Relaxed point defects in Ti7C6Nb2Sb2 (C2/m)

Each is one defect in a periodic cell, named by the atoms that it adds and removes. Nearby atoms may have rearranged, and its site needn't be the most stable one. Unless it was free, the lattice is the bulk crystal's, which may come from another functional.

One interstitial He atom (C18HeNb6Sb6Ti21), relaxed in r2SCAN with the lattice free:
52
Lattice="-1.7579 -0.0001 9.3245 6.3239 4.6655 9.3194 12.6478 18.6622 18.6386" pbc="T T T"
Ti 1.825 3.055 7.046
Ti 4.517 4.626 7.036
C 2.718 4.631 8.051
C 5.416 6.19 8.082
Ti 3.607 6.19 9.352
Ti 6.308 7.759 9.367
C 4.508 4.649 10.642
C 1.816 3.083 10.688
C 7.2 6.19 10.651
Ti 2.71 4.66 11.692
Nb 5.428 6.19 11.742
He 5.428 6.185 14.028
Sb 7.214 9.1 14.05
Nb 5.431 6.19 16.316
Nb 5.427 9.289 16.293
Ti 8.16 10.855 16.279
Ti 10.809 15.521 16.293
Ti 10.841 12.42 16.356
C 6.35 7.731 17.416
C 6.358 10.855 17.391
C 9.042 12.414 17.37
C 11.711 13.981 17.425
C 11.711 17.061 17.424
Ti 7.246 9.314 18.681
Ti 7.246 12.397 18.68
Ti 9.936 13.98 18.697
Ti 12.632 15.521 18.686
Ti 12.632 18.617 18.686
C 8.132 10.855 19.935
C 5.472 9.316 19.953
C 10.832 12.396 19.961
C 10.824 15.521 19.986
Ti 6.341 7.754 21.022
Ti 9.034 12.386 21.012
Ti 6.373 10.855 21.084
Nb 11.756 13.954 21.085
Nb 11.756 17.088 21.085
Sb 9.968 13.766 23.327
Sb 15.042 20.187 23.319
Sb 8.464 10.855 23.377
Sb 13.538 17.276 23.369
Nb 11.751 17.088 25.611
Ti 14.472 18.656 25.685
C 12.674 18.645 26.735
C 15.374 20.186 26.762
Ti 13.575 20.186 28.025
Ti 16.26 21.728 28.016
C 11.796 17.061 29.272
C 14.464 18.628 29.326
Ti 12.665 18.622 30.341
Ti 15.346 20.187 30.418
Sb 16.292 21.942 32.647
